Relaxed structures from a DFT study of gaseous CH2FCF3; name: 1,1,1,2-tetrafluoroethane

They can include metastable forms and fragments. An ion may have rearranged or come apart. Learned potentials proposed many of the starting structures.

The neutral form of the molecule with SMILES FCC(F)(F)F (2 C, 4 F and 2 H atoms, singlet), relaxed in ωB97X-D3(BJ):
8
pbc="F F F"
F 1.458 0.574 -0.849
C 0.775 -0.039 0.172
C -0.717 0.011 -0.113
F -1.165 1.269 -0.211
F -1.03 -0.627 -1.248
F -1.375 -0.589 0.896
H 0.971 0.486 1.11
H 1.084 -1.084 0.243

The cation of the molecule with SMILES FCC(F)(F)F (2 C, 4 F and 2 H atoms, charge +1, doublet), relaxed in ωB97X-D3(BJ):
8
pbc="F F F"
F 1.371 0.67 -0.989
C 1.039 0.032 0.078
C -0.98 -0.058 -0.026
F -1.3 1.18 -0.045
F -1.168 -0.699 -1.117
F -1.255 -0.693 1.052
H 1.086 0.615 1.002
H 1.208 -1.048 0.046

The anion of the molecule with SMILES FCC(F)(F)F (2 C, 4 F and 2 H atoms, charge -1, doublet), relaxed in ωB97X-D3(BJ):
8
pbc="F F F"
F 1.655 0.846 -1.326
C 0.672 -0.145 0.355
C -0.739 -0.068 0.027
F -1.214 1.195 -0.089
F -1.079 -0.734 -1.103
F -1.585 -0.638 1.001
H 1.085 0.593 1.02
H 1.205 -1.049 0.115
